Relaxed structures from a DFT study of these cases:
- interstitial O in Ru2Si (Pnma)
- O on Si's site in Ru2Si (Pnma)
- off-center O on Ru's site in Ru2Si (Pnma)

They can include metastable forms and reference structures, such as a clean host or a free molecule. Learned potentials proposed many of the starting structures, and made any amorphous part.

A periodic cell (ORu127Si64), relaxed in r2SCAN:
192
Lattice="0 0 -14.7835 -10.5343 -8.0128 -7.3918 -10.5343 8.0128 7.3918" pbc="T T T"
Si -11.586 -7.009 -19.203
Ru -12.283 -4.999 -18.007
Ru -7.036 -5.079 -17.943
Si -9.494 -4.997 -17.762
Ru -10.605 -7.002 -16.913
Ru -15.876 -3 -16.919
Ru -10.611 -2.995 -16.897
Ru -5.326 -2.963 -16.907
Ru -13.243 -3.001 -16.353
Ru -7.983 -3.007 -16.342
Si -12.101 -4.994 -15.516
Si -6.861 -5.011 -15.476
Si -17.378 -0.998 -15.511
Si -12.11 -1.003 -15.508
Si -6.845 -1.007 -15.54
Si -1.57 -0.999 -15.488
Ru -9.65 -5.011 -15.267
Ru -14.925 -1.003 -15.269
Ru -9.657 -1.001 -15.258
Ru -4.393 -0.996 -15.238
Ru -11.44 -7.006 -14.302
Ru -16.678 -3.008 -14.31
Ru -11.413 -3.003 -14.291
Ru -6.152 -3 -14.291
Si -14.222 -3 -14.06
Si -8.96 -3.007 -14.054
Ru -13.095 -5 -13.226
Ru -7.833 -5.011 -13.201
Ru -18.356 -1.003 -13.216
Ru -13.092 -0.999 -13.214
Ru -7.824 -0.998 -13.223
Ru -2.556 -0.999 -13.21
Ru -10.469 -5.009 -12.65
Ru -15.725 -1.004 -12.66
Ru -10.463 -1.003 -12.644
Ru -5.189 -0.997 -12.639
Si -11.594 -7.01 -11.809
Si -16.862 -2.994 -11.814
Si -11.595 -3.013 -11.795
Si -6.33 -3.006 -11.814
Si -16.843 0.997 -11.818
Si -11.602 1.008 -11.807
Si -6.33 1.006 -11.817
Ru -14.045 -2.995 -11.569
Ru -8.78 -3.002 -11.571
Ru -19.31 1.007 -11.576
Ru -14.058 0.999 -11.571
Ru -8.783 1 -11.576
Ru -3.502 1.001 -11.576
Ru -12.328 -5.027 -10.608
Ru -7.024 -5.004 -10.589
Ru -17.559 -1 -10.605
Ru -12.29 -0.998 -10.598
Ru -7.026 -1.001 -10.612
Ru -1.738 -1 -10.594
Ru -12.308 3.022 -10.606
Ru -7.025 3.008 -10.598
Si -9.469 -5.007 -10.369
Si -14.745 -1 -10.36
Si -9.473 -1.004 -10.352
Si -14.757 2.996 -10.36
Si -9.472 3.005 -10.367
Si -4.205 3.011 -10.377
Si -4.183 -1.002 -10.344
Ru -10.607 -6.997 -9.517
Ru -15.877 -2.999 -9.518
Ru -10.611 -3.019 -9.52
Ru -5.344 -3.016 -9.532
Ru -15.877 0.987 -9.506
Ru -10.612 1.01 -9.523
Ru -5.34 1.013 -9.53
Ru -10.603 5.004 -9.506
Ru -13.244 -3.002 -8.961
Ru -13.243 1.004 -8.961
Ru -7.973 0.996 -8.968
Ru -2.7 1.025 -8.976
Ru -7.966 4.997 -8.958
Ru -7.966 -2.978 -8.95
Ru -18.516 0.969 -8.939
Ru -13.234 5.013 -8.946
Si -6.749 -0.943 -8.161
Si -12.092 -5.008 -8.127
Si -6.854 -4.987 -8.09
Si -17.361 -1.007 -8.108
Si -12.115 -0.997 -8.111
Si -1.614 -1.005 -8.094
Si -12.096 3.002 -8.116
Si -6.834 2.967 -8.093
Ru -9.635 -5.008 -7.875
Ru -14.915 -1.004 -7.868
Ru -9.668 -0.996 -7.871
Ru -4.319 -1.008 -7.938
Ru -14.936 3.01 -7.886
Ru -9.644 3.009 -7.879
Ru -4.387 3.013 -7.887
Ru -9.65 7.016 -7.884
Ru -6.111 -2.978 -6.953
Ru -11.406 -7.005 -6.907
Ru -16.677 -3.01 -6.902
Ru -11.417 -3.005 -6.91
Ru -16.679 1 -6.896
Ru -11.405 1.004 -6.902
Ru -6.123 1.025 -6.863
Ru -11.403 5.008 -6.899
Si -14.226 -3.01 -6.671
Si -8.975 -3.018 -6.66
Si -19.513 0.997 -6.663
Si -14.226 1.006 -6.674
Si -8.948 1.017 -6.696
Si -3.676 0.997 -6.701
Si -14.231 5.005 -6.668
Si -8.954 5.016 -6.673
Ru -7.833 -1.005 -5.863
Ru -13.091 -5.005 -5.833
Ru -7.813 -4.99 -5.8
Ru -18.376 -1.006 -5.832
Ru -13.092 -0.999 -5.821
Ru -2.598 -1.023 -5.779
Ru -13.097 3.004 -5.832
Ru -7.827 3.022 -5.811
Ru -10.456 -5.002 -5.272
Ru -15.736 -1.002 -5.259
Ru -10.448 -1.014 -5.261
Ru -15.731 3.007 -5.261
Ru -10.464 3.01 -5.268
Ru -5.184 3.039 -5.272
Ru -10.455 7.014 -5.267
O -6.039 -1.758 -5.201
Si -16.868 -3.005 -4.42
Si -11.587 -3.001 -4.415
Si -16.867 1.004 -4.411
Si -11.585 0.991 -4.423
Si -6.355 1.073 -4.416
Si -11.589 5.012 -4.414
Si -6.337 -3.154 -4.278
Ru -14.043 -3.004 -4.187
Ru -8.784 -3 -4.177
Ru -19.321 0.996 -4.184
Ru -14.045 1.002 -4.186
Ru -8.799 1.004 -4.204
Ru -3.542 0.972 -4.214
Ru -14.037 5.01 -4.19
Ru -8.785 5.011 -4.178
Ru -7.02 -0.963 -3.255
Ru -17.577 -1.002 -3.21
Ru -12.29 -1.003 -3.213
Ru -1.71 -0.998 -3.19
Ru -12.284 2.993 -3.224
Ru -7.026 3.031 -3.197
Si -14.741 -1.002 -2.977
Si -9.429 -0.998 -2.953
Si -14.736 3.003 -2.978
Si -9.483 2.997 -2.98
Si -4.232 3.007 -2.987
Si -9.476 7.016 -2.974
Si -4.118 -1.009 -2.889
Ru -5.334 0.986 -2.154
Ru -15.874 0.995 -2.132
Ru -10.608 0.991 -2.126
Ru -10.605 5.001 -2.129
Ru -18.505 1.012 -1.566
Ru -13.239 0.999 -1.57
Ru -7.97 0.982 -1.588
Ru -2.707 0.995 -1.569
Ru -13.232 4.981 -1.591
Ru -7.976 5.022 -1.559
Si -12.099 2.991 -0.734
Si -6.851 3.003 -0.716
Ru -14.933 2.999 -0.495
Ru -9.648 3.001 -0.493
Ru -4.393 3.002 -0.498
Ru -9.692 7.006 -0.492
Ru -16.684 1.007 0.483
Ru -11.401 0.994 0.484
Ru -6.149 0.996 0.473
Ru -11.435 4.997 0.484
Si -19.485 1.002 0.726
Si -14.225 0.994 0.714
Si -8.94 1.007 0.711
Si -3.689 1.012 0.722
Si -14.179 4.986 0.693
Si -8.973 5.005 0.72
Ru -13.086 2.978 1.561
Ru -7.825 3.005 1.572
Ru -15.711 3.023 2.124
Ru -10.461 3 2.127
Ru -5.194 3 2.122
Ru -10.49 7.021 2.098
Si -11.54 5.012 2.985
Ru -14 5.005 3.213
Ru -8.793 5.012 3.207
Si -9.506 7.012 4.401

A periodic cell (ORu127Si64), relaxed in r2SCAN:
192
Lattice="0 0 -14.7835 -10.5343 -8.0128 -7.3918 -10.5343 8.0128 7.3918" pbc="T T T"
Si -11.597 -7.01 -19.198
Ru -12.297 -5.007 -17.99
Ru -6.958 -4.998 -18.001
Si -9.451 -5.01 -17.736
Ru -5.316 -2.907 -16.99
Ru -10.613 -7.006 -16.912
Ru -15.874 -3.008 -16.91
Ru -10.612 -3.008 -16.898
Ru -7.959 -3 -16.368
Ru -13.243 -3.008 -16.345
Si -12.109 -5.01 -15.504
Si -6.865 -5.02 -15.499
Si -17.375 -0.998 -15.507
Si -12.105 -1.011 -15.512
Si -6.832 -0.993 -15.518
Si -1.555 -0.97 -15.49
Ru -9.659 -5.013 -15.26
Ru -14.925 -1 -15.267
Ru -9.656 -0.996 -15.271
Ru -4.387 -0.992 -15.252
Ru -11.433 -7.027 -14.292
Ru -16.684 -3.008 -14.302
Ru -11.402 -3.008 -14.295
Ru -6.146 -3.003 -14.333
Si -14.234 -3.008 -14.061
Si -8.945 -3.001 -14.078
Ru -13.087 -5 -13.217
Ru -7.829 -5.004 -13.213
Ru -18.358 -0.999 -13.221
Ru -13.088 -1.014 -13.226
Ru -7.823 -1 -13.22
Ru -2.56 -0.997 -13.211
Ru -10.457 -5.009 -12.65
Ru -15.725 -1.008 -12.654
Ru -10.455 -0.998 -12.659
Ru -5.191 -1.002 -12.653
Si -11.574 -7.002 -11.806
Si -16.859 -3.009 -11.813
Si -11.583 -3.004 -11.808
Si -6.34 -2.998 -11.837
Si -16.862 0.986 -11.806
Si -11.576 1.006 -11.81
Si -6.313 1.004 -11.798
Ru -14.036 -3.008 -11.574
Ru -8.787 -3.001 -11.577
Ru -19.305 1.017 -11.572
Ru -14.028 0.987 -11.594
Ru -8.772 1.004 -11.566
Ru -3.517 0.999 -11.567
Ru -12.288 -5.006 -10.598
Ru -7.007 -5.002 -10.606
Ru -17.577 -1.016 -10.61
Ru -12.277 -1.001 -10.603
Ru -7.023 -1.001 -10.605
Ru -1.745 -1.003 -10.6
Ru -12.246 3.024 -10.644
Ru -7.029 3.001 -10.594
O -14.058 4.287 -10.62
Si -9.463 -5.001 -10.359
Si -14.726 -1.015 -10.363
Si -9.476 -0.996 -10.363
Si -4.202 -0.999 -10.351
Si -14.916 2.833 -10.431
Si -9.501 3.013 -10.373
Si -4.216 3 -10.36
Ru -10.597 -7.002 -9.511
Ru -15.876 -3.003 -9.521
Ru -10.609 -3.005 -9.518
Ru -5.342 -2.997 -9.533
Ru -15.906 0.922 -9.495
Ru -10.61 1.023 -9.525
Ru -5.339 0.993 -9.502
Ru -10.614 5.023 -9.514
Ru -13.244 -3.001 -8.96
Ru -7.976 -3.001 -8.963
Ru -18.521 1.001 -8.957
Ru -13.246 1.016 -8.985
Ru -2.703 0.996 -8.956
Ru -7.974 5.002 -8.957
Ru -7.967 0.994 -8.946
Ru -13.257 5.056 -8.884
Si -12.11 -4.999 -8.113
Si -6.838 -4.992 -8.114
Si -17.38 -1.001 -8.12
Si -12.122 -0.996 -8.116
Si -6.827 -1.012 -8.12
Si -1.599 -1.016 -8.098
Si -12.114 2.997 -8.127
Si -6.83 2.98 -8.1
Ru -9.66 -5.009 -7.878
Ru -14.915 -1.007 -7.863
Ru -9.669 -0.994 -7.887
Ru -4.369 -1.012 -7.853
Ru -14.94 3.016 -7.914
Ru -9.659 3.004 -7.881
Ru -4.384 2.993 -7.869
Ru -9.648 7.015 -7.884
Ru -11.41 -6.997 -6.901
Ru -16.678 -3.003 -6.911
Ru -11.416 -3.001 -6.903
Ru -6.109 -3.006 -6.915
Ru -16.677 0.998 -6.896
Ru -11.425 1.004 -6.911
Ru -6.118 0.957 -6.862
Ru -11.405 5.019 -6.912
Si -14.222 -3.011 -6.663
Si -8.967 -2.999 -6.682
Si -19.501 0.995 -6.662
Si -14.221 1.02 -6.693
Si -8.973 1 -6.669
Si -3.66 0.98 -6.662
Si -8.951 5.006 -6.674
Si -14.252 4.999 -6.634
Ru -13.092 -5.008 -5.818
Ru -7.837 -4.998 -5.831
Ru -2.545 -1.062 -5.764
Ru -18.355 -1.005 -5.829
Ru -13.098 -0.998 -5.824
Ru -7.831 -1.017 -5.829
Ru -13.098 3.012 -5.835
Ru -7.825 3 -5.826
Ru -10.465 -5.006 -5.253
Ru -15.726 -1.011 -5.261
Ru -10.463 -1 -5.269
Ru -15.732 3.016 -5.278
Ru -10.466 3.003 -5.274
Ru -5.19 3.006 -5.262
Ru -10.457 7.021 -5.268
Ru -5.174 -1.05 -5.206
Si -6.448 -3.01 -4.488
Si -16.862 -3.01 -4.417
Si -11.591 -3.004 -4.411
Si -16.847 0.999 -4.41
Si -11.602 1 -4.426
Si -6.314 1.005 -4.4
Si -11.585 5.011 -4.425
Ru -14.045 -3.007 -4.177
Ru -8.827 -3.009 -4.183
Ru -19.302 1.01 -4.174
Ru -14.056 1.002 -4.196
Ru -8.776 0.998 -4.192
Ru -3.497 1.017 -4.195
Ru -14.037 5.015 -4.174
Ru -8.785 5.005 -4.192
Ru -17.554 -1.005 -3.209
Ru -12.289 -1.004 -3.213
Ru -7.058 -0.985 -3.219
Ru -1.695 -0.987 -3.185
Ru -12.296 3.005 -3.224
Ru -7.027 3.006 -3.209
Si -14.739 -1.003 -2.972
Si -9.495 -1 -2.975
Si -4.113 -0.948 -2.967
Si -14.757 3.005 -3.002
Si -9.483 3.001 -2.993
Si -4.213 3.006 -2.969
Si -9.491 7.017 -2.986
Ru -15.868 0.998 -2.129
Ru -10.608 1.004 -2.138
Ru -5.338 1 -2.12
Ru -10.607 5.004 -2.134
Ru -18.495 1.011 -1.562
Ru -13.232 0.999 -1.577
Ru -7.976 1.001 -1.571
Ru -2.705 1.008 -1.568
Ru -13.248 5.003 -1.564
Ru -7.975 5.01 -1.571
Si -12.101 3.009 -0.745
Si -6.842 3.005 -0.726
Ru -14.911 3.006 -0.52
Ru -9.645 3.003 -0.502
Ru -4.389 3.007 -0.481
Ru -9.661 7.012 -0.5
Ru -16.667 1.021 0.499
Ru -11.414 1.002 0.473
Ru -6.148 1.005 0.489
Ru -11.411 5.004 0.482
Si -19.496 1.002 0.724
Si -14.207 1.007 0.707
Si -8.956 1.009 0.725
Si -3.691 1.01 0.728
Si -8.963 5.009 0.717
Si -14.21 4.996 0.784
Ru -13.072 3.005 1.545
Ru -7.819 3.012 1.566
Ru -15.726 2.977 2.052
Ru -10.439 2.983 2.098
Ru -5.192 3.005 2.132
Ru -10.435 7.033 2.118
Si -11.534 5.033 2.938
Ru -8.791 5.006 3.212
Si -9.463 7.016 4.414

A periodic cell (ORu127Si64), relaxed in r2SCAN:
192
Lattice="0 0 -14.7835 -10.5343 -8.0128 -7.3918 -10.5343 8.0128 7.3918" pbc="T T T"
Si -11.598 -7.015 -19.203
Ru -12.292 -5.01 -17.996
Ru -7.052 -5.009 -18
Si -9.489 -5.019 -17.748
Ru -5.335 -3.007 -17.009
Ru -10.616 -7.019 -16.911
Ru -15.872 -3.007 -16.909
Ru -10.621 -3.009 -16.897
Ru -7.983 -3.019 -16.371
Ru -13.246 -3.006 -16.348
Si -12.119 -5.006 -15.503
Si -6.854 -5.023 -15.519
Si -17.376 -0.986 -15.484
Si -12.101 -1.009 -15.51
Si -6.845 -0.993 -15.521
Si -1.579 -1 -15.513
Ru -9.668 -5.02 -15.262
Ru -14.93 -1.005 -15.269
Ru -9.639 -1.007 -15.278
Ru -4.391 -1.01 -15.289
Ru -6.137 -3.005 -14.362
Ru -11.431 -7.021 -14.301
Ru -16.673 -3.003 -14.29
Ru -11.41 -3.004 -14.291
Si -14.221 -3.007 -14.059
Si -8.95 -3.011 -14.077
Ru -13.09 -5.009 -13.207
Ru -7.827 -5.007 -13.221
Ru -18.361 -1 -13.212
Ru -13.09 -0.999 -13.213
Ru -7.82 -1.012 -13.224
Ru -2.561 -1.006 -13.223
Ru -10.459 -5.011 -12.651
Ru -10.455 -1.002 -12.66
Ru -5.189 -1.012 -12.67
Ru -15.72 -0.998 -12.649
Si -11.578 -6.998 -11.809
Si -16.853 -3.006 -11.809
Si -11.592 -3.002 -11.806
Si -6.334 -3.002 -11.844
Si -16.855 0.999 -11.789
Si -11.601 0.99 -11.85
Si -6.312 0.998 -11.811
Ru -14.048 -3.007 -11.57
Ru -8.786 -3.007 -11.58
Ru -19.314 0.998 -11.576
Ru -8.765 0.994 -11.571
Ru -3.521 0.998 -11.576
Ru -14.058 1.013 -11.54
Ru -12.295 -5.005 -10.599
Ru -7.016 -5.002 -10.604
Ru -17.552 -1.004 -10.598
Ru -12.296 -0.996 -10.606
Ru -7.016 -1.004 -10.609
Ru -1.761 -1.002 -10.609
Ru -12.211 2.986 -10.595
Ru -7.014 3.009 -10.603
Si -9.469 -5.003 -10.357
Si -14.751 -1.003 -10.357
Si -9.473 -1.005 -10.367
Si -4.216 -1.002 -10.366
Si -9.458 3.002 -10.366
Si -4.208 3.005 -10.366
Si -14.637 3.038 -10.284
Ru -10.6 -7.008 -9.516
Ru -15.878 -3.009 -9.517
Ru -10.615 -3.001 -9.521
Ru -5.348 -3.006 -9.525
Ru -15.88 1.022 -9.51
Ru -10.608 0.998 -9.526
Ru -5.344 1.009 -9.519
Ru -10.596 5.004 -9.514
Ru -13.244 -3.001 -8.957
Ru -7.988 -3.01 -8.979
Ru -18.521 0.992 -8.956
Ru -13.244 1.005 -8.954
Ru -7.971 1.005 -8.959
Ru -2.709 0.999 -8.96
Ru -13.253 4.997 -8.998
Ru -7.967 5.009 -8.946
Si -12.109 -5.007 -8.113
Si -6.816 -4.998 -8.117
Si -17.381 -1.001 -8.109
Si -12.104 -1.003 -8.115
Si -6.861 -1.003 -8.122
Si -1.572 -1.021 -8.123
Si -12.12 3.001 -8.104
Si -6.834 2.997 -8.104
Ru -9.66 -5.014 -7.878
Ru -14.932 -0.997 -7.881
Ru -9.654 -0.998 -7.882
Ru -4.408 -0.968 -7.876
Ru -14.94 3.009 -7.861
Ru -9.663 3 -7.88
Ru -4.389 3.002 -7.873
Ru -9.658 7.018 -7.881
Ru -11.415 -7.015 -6.906
Ru -16.679 -3.004 -6.903
Ru -11.411 -3.005 -6.901
Ru -6.162 -2.991 -6.925
Ru -16.688 1.002 -6.899
Ru -11.41 1.004 -6.91
Ru -6.153 0.977 -6.876
Ru -11.43 5.011 -6.933
Si -14.228 -3.008 -6.675
Si -8.959 -3.011 -6.686
Si -19.505 0.993 -6.659
Si -14.232 1.003 -6.67
Si -8.96 1.004 -6.673
Si -3.694 1.01 -6.652
Si -14.204 5.01 -6.695
Si -8.976 5.012 -6.666
Ru -13.096 -5.011 -5.826
Ru -7.816 -4.999 -5.821
Ru -18.352 -1.001 -5.818
Ru -13.1 -1.001 -5.83
Ru -7.841 -1.017 -5.821
Ru -2.531 -0.962 -5.806
Ru -13.098 3.007 -5.823
Ru -7.831 3.013 -5.826
Ru -10.464 -5.02 -5.266
Ru -15.725 -0.998 -5.264
Ru -10.473 -0.993 -5.271
Ru -15.73 3.016 -5.263
Ru -10.465 3.013 -5.266
Ru -5.192 2.993 -5.26
Ru -10.462 7.006 -5.266
Ru -5.202 -1.001 -5.222
Si -6.481 -2.977 -4.464
Si -16.848 -3.001 -4.417
Si -11.595 -3.007 -4.415
Si -16.841 1.005 -4.406
Si -11.608 1.008 -4.427
Si -6.327 1.006 -4.395
Si -11.596 5.008 -4.426
Ru -14.048 -3.004 -4.183
Ru -8.856 -3.01 -4.189
Ru -19.295 1.011 -4.168
Ru -14.06 1.007 -4.183
Ru -8.78 1.003 -4.194
Ru -3.506 0.988 -4.161
Ru -14.051 5.008 -4.185
Ru -8.774 5.009 -4.178
Ru -17.543 -1 -3.2
Ru -12.293 -1 -3.213
Ru -7.075 -0.989 -3.196
Ru -1.701 -0.999 -3.209
Ru -12.295 3.007 -3.209
Ru -7.022 3.008 -3.207
Si -4.104 -1.085 -2.988
Si -14.747 -0.999 -2.972
Si -9.51 -0.997 -2.983
Si -14.747 3.008 -2.963
Si -9.477 3.005 -2.983
Si -4.217 2.998 -2.971
Si -9.478 7.011 -2.977
Ru -15.871 1.009 -2.114
Ru -10.608 1.006 -2.139
Ru -5.331 0.968 -2.133
Ru -10.609 5.009 -2.131
Ru -18.493 1.01 -1.553
Ru -13.236 1.003 -1.572
Ru -7.975 1.017 -1.571
Ru -2.704 1 -1.572
Ru -13.249 5.014 -1.578
Ru -7.976 5.011 -1.563
Si -12.113 3.01 -0.727
Si -6.838 3.008 -0.722
Ru -14.896 3.027 -0.46
Ru -9.657 3.01 -0.495
Ru -4.391 2.996 -0.491
Ru -9.656 7 -0.487
Ru -16.653 1.03 0.53
Ru -11.385 0.992 0.457
Ru -6.148 1 0.483
Ru -11.433 4.993 0.512
Si -19.497 1.003 0.726
Si -14.209 0.979 0.705
Si -8.937 1.002 0.719
Si -3.691 0.993 0.715
Si -8.964 5.005 0.731
Si -14.224 5.107 0.68
Ru -13.046 2.894 1.585
Ru -7.819 3.003 1.568
Ru -10.439 2.99 2.123
Ru -5.19 3.003 2.126
Ru -10.433 7.04 2.121
Ru -15.706 3.082 2.158
O -14.18 4.459 2.252
Si -11.527 5.03 2.985
Ru -8.779 5.008 3.214
Si -9.456 7.012 4.419

A periodic cell (ORu127Si64), relaxed in r2SCAN:
192
Lattice="0 0 -14.7835 -10.5343 -8.0128 -7.3918 -10.5343 8.0128 7.3918" pbc="T T T"
Si -11.595 -7.017 -19.193
Ru -12.294 -5.008 -17.99
Ru -7.091 -4.978 -18.005
Si -9.513 -5.017 -17.753
Ru -5.36 -2.964 -16.974
Ru -10.613 -7.02 -16.905
Ru -15.871 -3.004 -16.903
Ru -10.629 -3.001 -16.893
Ru -7.991 -2.983 -16.363
Ru -13.248 -3.004 -16.344
Si -12.12 -5.016 -15.495
Si -6.842 -5.01 -15.542
Si -17.376 -1.002 -15.503
Si -12.114 -0.997 -15.502
Si -6.834 -0.994 -15.522
Si -1.566 -0.974 -15.489
Ru -9.672 -5.015 -15.266
Ru -14.923 -0.991 -15.263
Ru -9.672 -0.988 -15.262
Ru -4.388 -1.011 -15.288
Ru -11.436 -7.04 -14.275
Ru -16.675 -3.003 -14.29
Ru -11.417 -3.008 -14.294
Ru -6.157 -3.004 -14.33
Si -14.229 -3.003 -14.059
Si -8.959 -3.004 -14.075
Ru -13.095 -5.005 -13.209
Ru -7.829 -5.006 -13.229
Ru -18.36 -1.005 -13.219
Ru -13.085 -1.006 -13.217
Ru -7.824 -1.002 -13.224
Ru -2.557 -1.007 -13.216
Ru -10.462 -5.012 -12.654
Ru -15.718 -0.976 -12.651
Ru -10.452 -1.012 -12.655
Ru -5.188 -1.01 -12.672
Si -11.574 -7.013 -11.796
Si -16.848 -2.996 -11.809
Si -11.587 -3.012 -11.805
Si -6.329 -3.002 -11.823
Si -16.862 1.021 -11.783
Si -11.544 0.978 -11.824
Si -6.306 0.997 -11.811
Ru -14.044 -3 -11.571
Ru -8.78 -3.012 -11.581
Ru -19.318 1.001 -11.582
Ru -13.997 1.006 -11.573
Ru -8.765 0.994 -11.568
Ru -3.515 0.997 -11.574
Ru -12.292 -5.01 -10.594
Ru -7.03 -5.008 -10.607
Ru -17.549 -0.995 -10.601
Ru -12.286 -1.011 -10.599
Ru -7.007 -1.004 -10.607
Ru -1.757 -1.007 -10.6
Ru -6.997 2.999 -10.6
Ru -12.074 2.962 -10.543
Si -9.481 -5.013 -10.364
Si -14.746 -0.987 -10.363
Si -9.455 -1.021 -10.365
Si -4.215 -1.005 -10.37
Si -9.435 3.003 -10.376
Si -4.213 3.003 -10.365
Si -14.382 2.908 -10.18
Ru -10.598 5.034 -9.553
Ru -10.607 -7.024 -9.511
Ru -15.873 -3.003 -9.52
Ru -10.607 -3.01 -9.518
Ru -5.343 -3.012 -9.521
Ru -15.868 1.045 -9.528
Ru -10.576 0.955 -9.504
Ru -5.33 0.996 -9.512
Ru -13.242 -2.999 -8.958
Ru -7.974 -3.007 -8.965
Ru -18.516 1.001 -8.965
Ru -7.953 0.995 -8.953
Ru -2.702 0.994 -8.954
Ru -7.968 5.003 -8.958
Ru -13.218 0.983 -8.94
Ru -13.229 5.016 -8.93
Si -12.119 -5.003 -8.111
Si -6.83 -4.995 -8.125
Si -17.384 -0.998 -8.114
Si -12.086 -1.018 -8.106
Si -6.834 -1.018 -8.112
Si -1.602 -1.017 -8.098
Si -12.122 2.996 -8.068
Si -6.828 2.995 -8.1
Ru -9.667 -5.019 -7.885
Ru -14.938 -0.988 -7.887
Ru -9.646 -1.009 -7.875
Ru -4.378 -1.003 -7.873
Ru -14.94 3.02 -7.873
Ru -9.67 3.004 -7.906
Ru -4.381 2.996 -7.871
Ru -9.652 7.012 -7.88
Ru -11.413 -7.003 -6.902
Ru -16.681 -3.003 -6.907
Ru -11.409 -3.009 -6.896
Ru -6.114 -3.003 -6.895
Ru -16.69 1.009 -6.908
Ru -11.398 0.996 -6.894
Ru -6.13 0.974 -6.88
Ru -11.402 5.016 -6.934
Si -14.231 -2.999 -6.679
Si -8.959 -3.015 -6.688
Si -19.503 0.996 -6.671
Si -14.241 1.013 -6.666
Si -8.958 1.012 -6.685
Si -3.671 0.981 -6.658
Si -14.239 5.011 -6.661
Si -8.956 4.999 -6.674
Ru -13.101 -5.006 -5.825
Ru -7.838 -5.002 -5.84
Ru -2.565 -1.081 -5.764
Ru -18.364 -1.002 -5.826
Ru -13.103 -0.998 -5.829
Ru -7.846 -1.01 -5.825
Ru -13.099 3.007 -5.813
Ru -7.83 3.002 -5.83
Ru -10.472 -5.019 -5.264
Ru -15.729 -0.992 -5.271
Ru -10.477 -0.998 -5.261
Ru -5.202 -0.998 -5.254
Ru -10.462 3.018 -5.276
Ru -5.194 3.003 -5.26
Ru -10.457 7.013 -5.265
Ru -15.734 3.012 -5.249
Si -6.513 -2.978 -4.5
Si -16.834 -3.005 -4.416
Si -11.604 -3.007 -4.412
Si -16.856 1.003 -4.413
Si -11.6 1.008 -4.418
Si -6.335 1.016 -4.408
Si -11.6 5.014 -4.439
Ru -14.056 -3.002 -4.183
Ru -8.873 -3.003 -4.19
Ru -19.312 1.005 -4.184
Ru -14.051 1.007 -4.177
Ru -8.794 1.002 -4.193
Ru -3.497 0.994 -4.187
Ru -14.047 5.007 -4.178
Ru -8.77 5.011 -4.185
Ru -17.541 -1.001 -3.209
Ru -12.301 -1 -3.21
Ru -7.059 -0.98 -3.223
Ru -1.748 -1.007 -3.183
Ru -12.279 3.009 -3.211
Ru -7.029 3.012 -3.208
Si -14.755 -0.997 -2.974
Si -9.498 -0.995 -2.963
Si -4.16 -1.028 -3.009
Si -14.733 3.006 -2.958
Si -9.488 3.007 -2.992
Si -4.213 2.997 -2.977
Si -9.469 7.013 -2.972
Ru -15.874 1.012 -2.117
Ru -10.613 1.005 -2.13
Ru -5.339 0.981 -2.135
Ru -10.607 5.012 -2.14
Ru -18.502 1.004 -1.567
Ru -13.24 1.01 -1.558
Ru -7.98 1.004 -1.573
Ru -2.711 1.005 -1.569
Ru -13.248 5.001 -1.569
Ru -7.975 5.015 -1.568
Si -12.122 3.018 -0.714
Si -6.845 3.007 -0.727
Ru -14.92 3.002 -0.454
Ru -9.651 3.007 -0.508
Ru -4.393 3.002 -0.492
Ru -9.665 7.01 -0.487
Ru -16.689 1.017 0.501
Ru -11.419 1.024 0.493
Ru -6.147 1 0.478
Ru -11.403 5.006 0.479
Si -19.492 0.996 0.716
Si -14.231 1.012 0.745
Si -8.961 1.012 0.724
Si -3.695 0.996 0.72
Si -14.217 5.01 0.741
Si -8.964 5.004 0.728
Ru -13.073 3.041 1.6
Ru -7.814 3.002 1.564
Ru -15.733 2.995 2.141
Ru -10.427 3.014 2.109
Ru -5.187 3.001 2.122
Ru -10.462 6.991 2.145
Si -11.725 5.002 2.929
Ru -8.745 5.006 3.21
O -14.84 4.185 3.63
Si -9.451 7.016 4.41
